Relaxed structures from a DFT study of O on N's site at the I1 stacking fault on (0001) in GaN (P63mc)

They can include metastable forms and reference structures, such as a clean host or a free molecule. Learned potentials proposed many of the starting structures, and made any amorphous part.

A guest at one site (Ga108N107O, charge +1), relaxed in r2SCAN:
216
Lattice="9.551 -5.5143 0 0 11.0286 0 -1.5918 0.9191 23.3344" pbc="T T T"
Ga 4.775 -2.758 0
Ga 7.959 -2.758 0
Ga 0 0 0
Ga 3.183 0 0
Ga 6.367 0 0
Ga 1.592 2.757 0.001
Ga 4.775 2.757 0.001
Ga 7.959 2.757 0
Ga 0 5.514 0
Ga 3.183 5.514 0
Ga 6.367 5.514 0
Ga 1.592 8.271 0
N 4.776 -2.758 1.953
N 7.96 -2.758 1.953
N 0 0 1.953
N 3.184 0 1.953
N 6.368 -0.001 1.953
N 1.592 2.757 1.954
N 4.775 2.756 1.953
N 7.959 2.757 1.952
N 0 5.514 1.953
N 3.184 5.514 1.953
N 6.367 5.514 1.953
N 1.592 8.271 1.953
Ga 6.367 -3.677 2.588
Ga 1.592 -0.92 2.589
Ga 4.776 -0.92 2.588
Ga 7.959 -0.92 2.589
Ga 0 1.838 2.589
Ga 3.184 1.838 2.59
Ga 6.368 1.837 2.588
Ga 1.592 4.595 2.589
Ga 4.776 4.595 2.589
Ga 7.959 4.595 2.588
Ga 0 7.352 2.588
Ga 3.184 7.352 2.588
N 6.368 -3.677 4.545
N 1.592 -0.92 4.545
N 4.776 -0.92 4.545
N 7.959 -0.92 4.545
N 0.001 1.838 4.547
N 3.184 1.838 4.547
N 6.368 1.837 4.545
N 1.592 4.594 4.547
N 4.776 4.595 4.545
N 7.96 4.594 4.545
N 0 7.352 4.545
N 3.184 7.352 4.545
Ga 4.776 -2.758 5.177
Ga 7.959 -2.758 5.176
Ga 3.184 -0.002 5.176
Ga 6.367 -0.001 5.176
Ga 1.592 2.756 5.178
Ga 4.777 2.757 5.176
Ga 7.959 2.756 5.177
Ga 0 5.514 5.176
Ga 3.185 5.514 5.176
Ga 6.368 5.514 5.176
Ga 1.592 8.27 5.176
Ga 0 11.027 5.176
N 4.776 -2.758 7.135
N 7.959 -2.758 7.137
N 3.184 -0.001 7.137
N 6.368 -0.001 7.135
N 1.592 2.756 7.144
N 4.776 2.756 7.137
N 7.959 2.756 7.135
N 0 5.514 7.137
N 3.184 5.514 7.137
N 6.368 5.513 7.135
N 1.592 8.271 7.135
N 0 11.027 7.137
Ga 4.777 -0.921 7.766
Ga 7.958 -0.919 7.765
Ga -0.005 1.834 7.758
Ga 3.189 1.834 7.758
Ga 6.369 1.836 7.766
Ga 1.592 4.6 7.758
Ga 4.777 4.595 7.765
Ga 7.958 4.593 7.766
Ga 0 7.354 7.766
Ga 3.184 7.354 7.766
Ga 6.366 7.351 7.766
Ga 1.592 10.107 7.765
N 6.368 -3.677 9.726
N 4.775 -0.919 9.726
N 7.958 -0.919 9.725
N 0 1.837 9.737
N 3.183 1.837 9.737
N 6.366 1.837 9.726
N 1.592 4.594 9.737
N 4.776 4.595 9.725
N 7.96 4.595 9.726
N 0 7.351 9.726
N 3.183 7.351 9.726
N 1.592 10.108 9.725
Ga 1.592 2.756 10.266
Ga 4.775 -2.758 10.355
Ga 7.952 -2.754 10.353
Ga 3.184 -0.009 10.353
Ga 6.366 0 10.358
Ga 4.783 2.761 10.353
Ga 7.959 2.756 10.355
Ga -0.007 5.518 10.353
Ga 3.191 5.518 10.353
Ga 6.369 5.514 10.358
Ga 1.592 8.269 10.358
Ga 0 11.019 10.353
N 4.775 -2.758 12.314
N 7.969 -2.762 12.313
N 0.001 0.01 12.313
N 3.182 0.01 12.313
N 6.368 -0.001 12.316
O 1.592 2.756 12.319
N 4.765 2.752 12.313
N 7.959 2.757 12.314
N 0.008 5.507 12.313
N 3.175 5.507 12.313
N 6.366 5.513 12.316
N 1.591 8.272 12.316
Ga 6.361 -1.837 12.964
Ga 1.591 0.842 12.988
Ga 4.782 0.915 12.968
Ga 7.955 0.923 12.964
Ga -0.066 3.714 12.988
Ga 3.249 3.714 12.988
Ga 6.373 3.677 12.964
Ga 1.591 6.44 12.968
Ga 4.779 6.437 12.964
Ga 7.952 6.429 12.968
Ga -0.002 9.184 12.964
Ga 3.185 9.184 12.964
N 3.183 -1.836 14.91
N 6.369 -1.84 14.91
N 1.591 0.927 14.906
N 4.776 0.918 14.912
N 7.961 0.917 14.91
N 0.006 3.672 14.906
N 3.176 3.672 14.906
N 6.364 3.674 14.91
N 1.591 6.434 14.912
N 4.772 6.432 14.91
N 7.957 6.432 14.912
N -0.001 9.193 14.91
Ga 4.775 -2.757 15.56
Ga 7.953 -2.763 15.564
Ga 3.19 -0.002 15.564
Ga 6.37 -0.002 15.561
Ga 1.591 2.757 15.569
Ga 4.78 2.752 15.564
Ga 7.959 2.757 15.56
Ga 0.001 5.521 15.564
Ga 3.181 5.521 15.564
Ga 6.364 5.512 15.561
Ga 1.591 8.274 15.561
Ga -0.008 11.026 15.564
N 4.775 -2.757 17.505
N 7.96 -2.757 17.505
N 0.001 0.001 17.505
N 3.182 0.001 17.505
N 6.367 0 17.505
N 1.591 2.757 17.505
N 4.773 2.758 17.505
N 7.959 2.757 17.505
N 0 5.512 17.505
N 3.183 5.512 17.505
N 6.367 5.514 17.505
N 1.591 8.271 17.505
Ga 7.958 -4.596 18.154
Ga 6.366 -1.838 18.154
Ga 1.591 0.918 18.157
Ga 4.775 0.919 18.154
Ga 7.958 0.919 18.154
Ga -0.001 3.676 18.157
Ga 3.184 3.676 18.157
Ga 6.367 3.676 18.154
Ga 1.591 6.434 18.154
Ga 4.776 6.433 18.154
Ga -0.001 9.19 18.154
Ga 3.183 9.19 18.154
N 7.959 -4.595 20.1
N 3.183 -1.838 20.1
N 6.367 -1.839 20.1
N 1.591 0.919 20.101
N 4.775 0.919 20.1
N 7.959 0.919 20.1
N 0 3.676 20.101
N 3.183 3.676 20.101
N 6.367 3.676 20.1
N 1.591 6.433 20.1
N 4.775 6.433 20.1
N -0.001 9.191 20.1
Ga 4.775 -2.757 20.744
Ga 7.959 -2.758 20.745
Ga -0.001 0 20.745
Ga 3.184 0 20.745
Ga 6.367 0 20.744
Ga 1.591 2.757 20.747
Ga 4.775 2.757 20.745
Ga 7.959 2.757 20.744
Ga 0 5.514 20.745
Ga 3.183 5.514 20.745
Ga 6.367 5.514 20.744
Ga 1.591 8.271 20.744
N 4.775 -2.758 22.694
N 7.959 -2.757 22.694
N 0 0 22.694
N 3.183 0 22.694
N 6.367 0 22.694
N 1.592 2.757 22.695
N 4.775 2.757 22.694
N 7.959 2.757 22.694
N 0 5.514 22.694
N 3.183 5.514 22.694
N 6.367 5.514 22.694
N 1.592 8.271 22.694

A guest at one site (Ga108N107O, charge +1), relaxed in r2SCAN:
216
Lattice="9.551 -5.5143 0 0 11.0286 0 -1.5918 0.9191 23.3344" pbc="T T T"
N 4.775 -2.757 1.952
N 7.959 -2.757 1.952
N 0 0 1.953
N 3.183 0.001 1.955
N 6.367 0 1.953
N 1.592 2.757 1.955
N 4.775 2.757 1.955
N 7.959 2.757 1.952
N 0 5.514 1.952
N 3.183 5.514 1.953
N 6.367 5.514 1.952
N 1.592 8.272 1.952
Ga 6.367 -3.676 2.584
Ga 1.591 -0.92 2.584
Ga 4.776 -0.92 2.584
Ga 7.959 -0.919 2.584
Ga -0.001 1.838 2.584
Ga 3.184 1.838 2.586
Ga 6.368 1.838 2.584
Ga 1.591 4.596 2.584
Ga 4.776 4.596 2.584
Ga 7.959 4.595 2.584
Ga 0 7.352 2.584
Ga 3.184 7.353 2.584
N 6.367 -3.676 4.543
N 1.592 -0.919 4.546
N 4.775 -0.919 4.546
N 7.959 -0.919 4.542
N 0 1.838 4.546
N 6.368 1.838 4.546
N 1.591 4.595 4.546
N 4.776 4.595 4.546
N 7.959 4.595 4.542
N 0 7.352 4.543
N 3.184 7.352 4.542
N 3.184 1.838 4.554
Ga 7.957 -2.756 5.173
Ga 3.184 -0.006 5.168
Ga 6.369 -0.001 5.173
Ga 1.587 2.76 5.168
Ga 4.78 2.76 5.168
Ga 7.961 2.758 5.173
Ga -0.002 5.515 5.173
Ga 3.184 5.516 5.173
Ga 6.369 5.515 5.173
Ga 1.592 8.269 5.173
Ga 4.776 8.269 5.173
Ga -0.002 11.028 5.173
N 4.775 -2.756 7.133
N 7.96 -2.758 7.133
N 3.183 0 7.148
N 6.369 -0.001 7.133
N 1.592 2.757 7.148
N 4.775 2.757 7.148
N 7.958 2.757 7.133
N 0.001 5.513 7.133
N 3.183 5.516 7.133
N 6.366 5.513 7.133
N 1.592 8.272 7.133
N -0.002 11.027 7.133
Ga 3.183 1.838 7.678
Ga 6.367 -3.676 7.764
Ga 4.784 -0.923 7.763
Ga 7.961 -0.921 7.767
Ga -0.008 1.832 7.763
Ga 6.375 1.832 7.763
Ga 1.592 4.605 7.763
Ga 4.774 4.605 7.763
Ga 7.956 4.594 7.767
Ga 0 7.352 7.764
Ga 3.183 7.355 7.767
Ga 1.583 10.105 7.763
N 6.367 -3.677 9.721
N 1.591 -0.908 9.721
N 4.776 -0.908 9.721
N 7.961 -0.921 9.723
N 0.009 1.832 9.721
O 3.183 1.838 9.724
N 6.357 1.832 9.721
N 1.601 4.59 9.721
N 4.765 4.59 9.721
N 7.956 4.593 9.723
N -0.001 7.352 9.721
N 3.183 7.355 9.723
Ga 7.953 -2.757 10.366
Ga 3.183 -0.077 10.388
Ga 6.375 -0.005 10.372
Ga 1.525 2.795 10.388
Ga 4.841 2.795 10.388
Ga 7.964 2.757 10.366
Ga -0.004 5.519 10.366
Ga 3.183 5.524 10.372
Ga 6.37 5.519 10.366
Ga 1.589 8.266 10.366
Ga 4.777 8.266 10.366
Ga -0.009 11.024 10.372
N 4.775 -2.754 12.315
N 7.961 -2.76 12.315
N 3.183 0.01 12.308
N 6.368 -0.001 12.317
N 1.6 2.751 12.308
N 4.765 2.751 12.308
N 7.956 2.755 12.315
N 0.002 5.513 12.315
N 3.183 5.516 12.317
N 6.363 5.513 12.315
N 1.591 8.274 12.315
N -0.003 11.027 12.317
Ga 6.369 -1.84 12.969
Ga 1.584 0.915 12.971
Ga 4.782 0.915 12.971
Ga 7.961 0.918 12.969
Ga -0.005 3.678 12.971
Ga 3.183 3.684 12.971
Ga 6.371 3.678 12.97
Ga 1.591 6.436 12.969
Ga 4.775 6.436 12.969
Ga 7.956 6.432 12.969
Ga -0.003 9.188 12.969
Ga 3.183 9.185 12.97
N 3.183 -1.836 14.911
N 6.368 -1.839 14.913
N 1.591 0.919 14.911
N 4.774 0.919 14.911
N 7.959 0.918 14.913
N 0.002 3.674 14.911
N 3.183 3.675 14.911
N 6.364 3.674 14.911
N 1.591 6.434 14.913
N 4.774 6.434 14.913
N 7.958 6.432 14.913
N -0.002 9.19 14.913
Ga 4.775 -2.757 15.561
Ga 7.959 -2.759 15.561
Ga 3.183 0.001 15.562
Ga 6.368 -0.001 15.561
Ga 1.592 2.756 15.562
Ga 4.774 2.756 15.562
Ga 7.958 2.756 15.561
Ga 0 5.514 15.561
Ga 3.183 5.515 15.561
Ga 6.365 5.514 15.561
Ga 1.59 8.272 15.561
Ga -0.002 11.027 15.561
N 4.774 -2.757 17.507
N 7.959 -2.757 17.507
N 0 0 17.507
N 3.183 0 17.507
N 6.366 0 17.507
N 1.591 2.757 17.507
N 4.774 2.757 17.507
N 7.958 2.757 17.507
N -0.001 5.514 17.507
N 3.183 5.514 17.507
N 6.366 5.514 17.507
N 1.591 8.271 17.507
Ga 7.958 -4.596 18.151
Ga 3.183 -1.838 18.152
Ga 6.367 -1.838 18.151
Ga 1.591 0.919 18.152
Ga 4.775 0.919 18.152
Ga 7.958 0.919 18.151
Ga -0.001 3.676 18.152
Ga 3.183 3.676 18.152
Ga 6.367 3.676 18.152
Ga 1.591 6.433 18.151
Ga 4.775 6.433 18.151
Ga -0.001 9.19 18.151
N 7.959 -4.595 20.101
N 3.183 -1.838 20.101
N 6.367 -1.838 20.101
N 1.591 0.919 20.102
N 4.775 0.919 20.102
N 7.959 0.919 20.101
N 0 3.676 20.101
N 3.183 3.676 20.102
N 6.367 3.676 20.101
N 1.591 6.433 20.101
N 4.775 6.433 20.101
N -0.001 9.19 20.101
Ga 4.775 -2.757 20.741
Ga 7.959 -2.757 20.741
Ga -0.001 0 20.742
Ga 3.183 0 20.742
Ga 6.367 0 20.741
Ga 1.591 2.757 20.742
Ga 4.775 2.757 20.742
Ga 7.959 2.757 20.741
Ga 0 5.514 20.741
Ga 3.183 5.514 20.742
Ga 6.367 5.514 20.741
Ga 1.591 8.271 20.741
N 4.775 -2.757 22.694
N 7.959 -2.757 22.695
N 0 0 22.695
N 3.183 0 22.695
N 6.367 0 22.694
N 1.592 2.757 22.696
N 4.775 2.757 22.695
N 7.959 2.757 22.694
N 0 5.514 22.695
N 3.183 5.514 22.695
N 6.367 5.514 22.694
N 1.591 8.271 22.694
Ga 3.183 -1.838 23.33
Ga 6.367 -1.838 23.33
Ga -1.592 0.919 23.33
Ga 1.591 0.919 23.331
Ga 4.775 0.919 23.331
Ga 0 3.676 23.331
Ga 3.183 3.676 23.331
Ga 6.367 3.676 23.33
Ga -1.592 6.433 23.33
Ga 1.591 6.433 23.33
Ga 4.775 6.433 23.33
Ga 0 9.19 23.33

A guest at one site (Ga108N107O, charge +1), relaxed in r2SCAN:
216
Lattice="9.551 -5.5143 0 0 11.0286 0 -1.5918 0.9191 23.3344" pbc="T T T"
Ga 4.776 -2.758 0.003
Ga 7.96 -2.757 0.002
Ga 0 0 0.003
Ga 3.184 0 0.004
Ga 6.368 0 0.003
Ga 1.592 2.757 0.003
Ga 4.776 2.757 0.003
Ga 7.96 2.757 0.002
Ga 0.001 5.514 0.002
Ga 3.184 5.514 0.002
Ga 6.368 5.514 0.002
Ga 1.592 8.271 0.003
N 4.776 -2.757 1.952
N 7.96 -2.758 1.951
N 0.001 0 1.952
N 3.184 0 1.953
N 6.368 0 1.952
N 1.592 2.757 1.952
N 4.776 2.757 1.952
N 7.96 2.757 1.951
N 0.001 5.514 1.951
N 3.184 5.514 1.951
N 6.368 5.514 1.952
N 1.592 8.271 1.952
Ga 6.368 -3.677 2.592
Ga 1.592 -0.919 2.593
Ga 4.776 -0.919 2.592
Ga 7.96 -0.919 2.592
Ga 0 1.838 2.592
Ga 3.184 1.838 2.593
Ga 6.368 1.838 2.592
Ga 1.592 4.595 2.592
Ga 4.776 4.595 2.592
Ga 7.96 4.595 2.592
Ga 0 7.352 2.592
Ga 3.184 7.352 2.592
N 6.368 -3.676 4.545
N 1.592 -0.919 4.546
N 4.776 -0.919 4.545
N 7.96 -0.919 4.545
N 0.001 1.838 4.545
N 3.184 1.838 4.546
N 6.368 1.838 4.545
N 1.592 4.595 4.545
N 4.776 4.595 4.545
N 7.96 4.595 4.545
N 0.001 7.352 4.545
N 3.184 7.352 4.545
Ga 4.776 -2.757 5.18
Ga 7.96 -2.757 5.181
Ga 0 0 5.181
Ga 3.184 0 5.181
Ga 6.368 0 5.18
Ga 1.592 2.757 5.181
Ga 4.776 2.757 5.181
Ga 7.96 2.757 5.18
Ga 0.001 5.514 5.18
Ga 3.184 5.514 5.18
Ga 6.368 5.514 5.18
Ga 1.592 8.271 5.181
N 4.776 -2.757 7.137
N 7.96 -2.758 7.137
N 0.001 0 7.139
N 3.184 0 7.139
N 6.368 -0.001 7.137
N 1.592 2.757 7.139
N 4.776 2.757 7.137
N 7.96 2.757 7.137
N 0.001 5.514 7.137
N 3.184 5.514 7.137
N 6.368 5.514 7.137
N 1.592 8.272 7.137
Ga 6.368 -3.677 7.768
Ga 1.592 -0.92 7.769
Ga 4.776 -0.92 7.768
Ga 7.96 -0.919 7.768
Ga 0 1.838 7.769
Ga 3.184 1.838 7.769
Ga 6.368 1.838 7.768
Ga 1.592 4.595 7.768
Ga 4.776 4.595 7.768
Ga 7.959 4.595 7.768
Ga 0 7.352 7.768
Ga 3.184 7.352 7.768
N 6.367 -3.676 9.727
N 1.592 -0.919 9.732
N 4.776 -0.919 9.73
N 7.959 -0.919 9.727
N 0.001 1.838 9.732
N 3.184 1.838 9.732
N 6.368 1.838 9.727
N 1.592 4.595 9.73
N 4.776 4.595 9.727
N 7.96 4.595 9.73
N 0 7.352 9.727
N 3.184 7.352 9.727
Ga 3.187 -0.002 10.35
Ga -0.003 11.026 10.35
Ga 7.957 -2.756 10.355
Ga 6.369 0.001 10.356
Ga 1.592 2.76 10.35
Ga 4.779 2.759 10.355
Ga 7.96 2.755 10.356
Ga -0.001 5.515 10.356
Ga 3.186 5.515 10.356
Ga 6.366 5.515 10.356
Ga 1.592 8.268 10.355
Ga 4.776 8.269 10.356
N 4.775 -2.757 12.318
N 7.957 -2.756 12.318
N 0.002 0 12.333
N 3.183 0 12.333
N 6.367 0 12.318
N 1.592 2.755 12.333
N 4.778 2.758 12.318
N 7.961 2.757 12.318
N 0 5.512 12.318
N 3.184 5.512 12.318
N 6.369 5.515 12.318
N 1.592 8.268 12.318
Ga 1.592 0.919 12.872
Ga 7.952 -4.59 12.951
Ga 6.365 -1.837 12.954
Ga 4.784 0.925 12.951
Ga 7.96 0.919 12.952
Ga -0.009 3.679 12.951
Ga 3.193 3.68 12.951
Ga 6.371 3.677 12.954
Ga 1.592 6.429 12.955
Ga 4.776 6.433 12.952
Ga 0.002 9.18 12.951
Ga 3.183 9.18 12.951
N 7.969 -4.59 14.908
N 3.174 -1.833 14.908
N 6.365 -1.837 14.91
O 1.592 0.919 14.913
N 4.766 0.925 14.908
N 7.96 0.919 14.908
N 0 3.664 14.908
N 3.185 3.664 14.908
N 6.37 3.677 14.91
N 1.592 6.43 14.911
N 4.776 6.433 14.908
N 0.011 9.195 14.908
Ga 7.952 -2.753 15.561
Ga 3.251 -0.039 15.578
Ga 6.374 -0.001 15.555
Ga 1.592 2.834 15.578
Ga 4.784 2.761 15.561
Ga 7.956 2.752 15.555
Ga -0.002 5.519 15.555
Ga 3.187 5.519 15.555
Ga 6.362 5.513 15.555
Ga 1.592 8.262 15.561
Ga 4.78 8.266 15.555
Ga -0.067 10.989 15.578
N 4.773 -2.756 17.502
N 7.958 -2.757 17.505
N 0.007 0.003 17.496
N 3.178 0.003 17.496
N 6.365 0.001 17.502
N 1.592 2.749 17.496
N 4.778 2.758 17.505
N 7.962 2.758 17.502
N 0.001 5.511 17.502
N 3.184 5.511 17.502
N 6.371 5.515 17.502
N 1.592 8.269 17.505
Ga 7.955 -4.59 18.156
Ga 6.365 -1.837 18.153
Ga 1.592 0.919 18.16
Ga 4.781 0.924 18.156
Ga 7.96 0.919 18.152
Ga -0.006 3.678 18.156
Ga 3.191 3.678 18.156
Ga 6.371 3.678 18.153
Ga 1.592 6.429 18.153
Ga 4.776 6.433 18.152
Ga 0.002 9.183 18.156
Ga 3.182 9.183 18.156
N 7.961 -4.596 20.097
N 3.184 -1.837 20.097
N 6.368 -1.838 20.098
N 1.592 0.919 20.096
N 4.774 0.918 20.097
N 7.96 0.919 20.097
N 0.002 3.675 20.097
N 3.183 3.675 20.097
N 6.368 3.676 20.098
N 1.592 6.433 20.098
N 4.776 6.433 20.097
N 0.001 9.192 20.097
Ga 4.777 -2.758 20.746
Ga 7.959 -2.757 20.746
Ga 0 -0.001 20.749
Ga 3.185 -0.001 20.749
Ga 6.368 -0.001 20.746
Ga 1.592 2.757 20.749
Ga 4.776 2.757 20.746
Ga 7.959 2.756 20.746
Ga 0.001 5.515 20.746
Ga 3.184 5.515 20.746
Ga 6.367 5.514 20.746
Ga 1.592 8.271 20.746
N 4.776 -2.757 22.692
N 7.96 -2.757 22.692
N 0.001 0 22.693
N 3.184 0 22.693
N 6.368 0 22.692
N 1.592 2.756 22.693
N 4.776 2.757 22.692
N 7.96 2.757 22.692
N 0 5.514 22.692
N 3.184 5.514 22.692
N 6.368 5.514 22.692
N 1.592 8.271 22.692

A guest at one site (Ga108N107O, charge +1), relaxed in r2SCAN:
216
Lattice="9.551 -5.5143 0 0 11.0286 0 -1.5918 0.9191 23.3344" pbc="T T T"
N 6.367 0 1.95
N 1.592 8.271 1.95
N 4.776 -2.757 1.95
N 7.959 -2.758 1.953
N 0 0 1.953
N 3.184 0 1.953
N 1.592 2.757 1.961
N 4.776 2.757 1.953
N 7.959 2.757 1.95
N 0 5.515 1.953
N 3.184 5.514 1.953
N 6.367 5.514 1.95
Ga 4.777 -0.92 2.581
Ga 7.957 -0.918 2.58
Ga -0.005 1.835 2.575
Ga 3.189 1.835 2.575
Ga 6.369 1.837 2.581
Ga 1.592 4.601 2.575
Ga 4.777 4.596 2.58
Ga 7.958 4.594 2.581
Ga 0 7.354 2.581
Ga 3.184 7.354 2.581
Ga 6.366 7.351 2.581
Ga 1.592 10.107 2.58
N 6.368 -3.676 4.541
N 4.775 -0.918 4.541
N 7.957 -0.918 4.54
N 6.366 1.838 4.541
N 4.777 4.596 4.54
N 7.96 4.596 4.541
N 0 7.351 4.541
N 3.184 7.351 4.541
N 1.592 10.107 4.54
N 0 1.838 4.555
N 3.184 1.838 4.555
N 1.592 4.595 4.555
Ga 1.592 2.757 5.085
Ga 4.776 -2.757 5.171
Ga 7.951 -2.752 5.17
Ga 3.183 -0.01 5.17
Ga 6.365 0.001 5.174
Ga 4.784 2.763 5.17
Ga 7.959 2.757 5.171
Ga -0.009 5.518 5.17
Ga 3.193 5.518 5.17
Ga 6.37 5.516 5.174
Ga 1.592 8.269 5.174
Ga 0.001 11.019 5.17
N 4.776 -2.757 7.128
N 7.969 -2.751 7.128
N 0.01 0.005 7.128
N 3.174 0.005 7.128
N 6.365 0.001 7.131
O 1.592 2.757 7.13
N 4.766 2.763 7.128
N 7.959 2.757 7.128
N 0 5.503 7.128
N 3.184 5.503 7.128
N 6.37 5.516 7.131
N 1.592 8.269 7.131
Ga 4.779 -0.924 7.775
Ga 7.951 -0.914 7.781
Ga -0.067 1.8 7.798
Ga 3.25 1.8 7.798
Ga 6.373 1.837 7.775
Ga 4.784 4.6 7.781
Ga 7.956 4.591 7.775
Ga 1.592 4.672 7.798
Ga -0.002 7.358 7.775
Ga 3.186 7.358 7.775
Ga 6.362 7.352 7.775
Ga 1.592 10.1 7.781
N 6.37 -3.675 9.722
N 4.773 -0.917 9.722
N 7.958 -0.918 9.726
N 0.007 1.842 9.717
N 3.177 1.842 9.717
N 6.365 1.84 9.722
N 1.592 4.587 9.717
N 4.777 4.596 9.726
N 7.962 4.597 9.722
N 0 7.349 9.722
N 3.184 7.349 9.722
N 1.592 10.108 9.726
Ga 4.776 -2.757 10.37
Ga 7.954 -2.752 10.375
Ga 3.182 -0.007 10.375
Ga 6.364 0.002 10.372
Ga 1.592 2.757 10.378
Ga 4.781 2.762 10.375
Ga 7.959 2.757 10.37
Ga -0.007 5.516 10.375
Ga 3.191 5.516 10.375
Ga 6.371 5.516 10.372
Ga 1.592 8.268 10.372
Ga 0.002 11.022 10.375
N 4.776 -2.757 12.317
N 7.961 -2.758 12.318
N 0 0.002 12.318
N 3.184 0.002 12.318
N 6.368 0 12.318
N 1.592 2.757 12.316
N 4.774 2.756 12.318
N 7.959 2.757 12.317
N 0.002 5.513 12.318
N 3.182 5.513 12.318
N 6.367 5.514 12.318
N 1.592 8.272 12.318
Ga 7.958 -4.596 12.97
Ga 3.184 -1.838 12.968
Ga 6.367 -1.838 12.968
Ga 1.592 0.918 12.97
Ga 4.777 0.918 12.97
Ga 7.959 0.919 12.968
Ga -0.001 3.677 12.97
Ga 3.184 3.677 12.97
Ga 6.368 3.676 12.968
Ga 1.592 6.435 12.97
Ga 4.776 6.434 12.968
Ga 0 9.19 12.968
N 7.959 -4.595 14.915
N 3.184 -1.838 14.914
N 6.368 -1.838 14.914
N 1.592 0.919 14.915
N 4.776 0.919 14.915
N 7.96 0.919 14.914
N 0 3.676 14.915
N 3.183 3.676 14.915
N 6.367 3.676 14.914
N 1.592 6.433 14.915
N 4.775 6.433 14.914
N 0 9.191 14.914
Ga 4.776 -2.757 15.559
Ga 7.959 -2.757 15.56
Ga 0 0 15.56
Ga 3.184 0 15.56
Ga 6.368 0 15.559
Ga 1.592 2.757 15.561
Ga 4.776 2.757 15.56
Ga 7.959 2.757 15.559
Ga 0 5.514 15.56
Ga 3.184 5.514 15.56
Ga 6.367 5.514 15.559
Ga 1.592 8.272 15.559
N 4.776 -2.757 17.509
N 7.959 -2.757 17.509
N 0 0 17.509
N 3.184 0 17.509
N 6.368 0 17.509
N 1.592 2.757 17.51
N 4.775 2.757 17.509
N 7.959 2.757 17.509
N 0 5.514 17.509
N 3.184 5.514 17.509
N 6.367 5.514 17.509
N 1.592 8.271 17.509
Ga 7.959 -4.595 18.149
Ga 3.184 -1.838 18.149
Ga 6.368 -1.838 18.149
Ga 1.592 0.919 18.15
Ga 4.776 0.919 18.149
Ga 7.959 0.919 18.149
Ga 3.184 3.676 18.15
Ga 6.368 3.676 18.149
Ga 1.592 6.433 18.149
Ga 4.776 6.433 18.149
Ga 0 9.19 18.149
Ga 0 3.676 18.15
N 7.959 -4.595 20.103
N 3.184 -1.838 20.102
N 6.368 -1.838 20.103
N 1.592 0.919 20.103
N 4.776 0.919 20.102
N 7.959 0.919 20.103
N 0 3.676 20.103
N 3.183 3.676 20.103
N 6.367 3.676 20.102
N 1.592 6.433 20.103
N 4.775 6.433 20.102
N 0 9.191 20.102
Ga 4.776 -2.757 20.738
Ga 7.959 -2.757 20.739
Ga 0 0 20.738
Ga 3.184 0 20.738
Ga 6.367 0 20.738
Ga 1.592 2.757 20.739
Ga 4.776 2.757 20.738
Ga 7.959 2.757 20.738
Ga 0 5.514 20.739
Ga 3.184 5.514 20.738
Ga 6.367 5.514 20.738
Ga 1.592 8.271 20.738
N 4.776 -2.757 22.694
N 7.96 -2.757 22.697
N 0 0 22.695
N 3.183 0 22.694
N 6.367 0 22.695
N 1.591 2.757 22.697
N 4.775 2.757 22.694
N 7.959 2.757 22.694
N 0 5.514 22.697
N 3.184 5.514 22.695
N 6.368 5.514 22.694
N 1.592 8.271 22.694
Ga 3.184 -1.838 23.326
Ga 6.367 -1.838 23.326
Ga -1.592 0.918 23.326
Ga 1.592 0.918 23.326
Ga 4.775 0.919 23.326
Ga 7.959 0.919 23.326
Ga 0 3.676 23.328
Ga 3.184 3.676 23.326
Ga 6.367 3.676 23.326
Ga 1.592 6.434 23.326
Ga 4.776 6.433 23.326
Ga 0 9.19 23.326
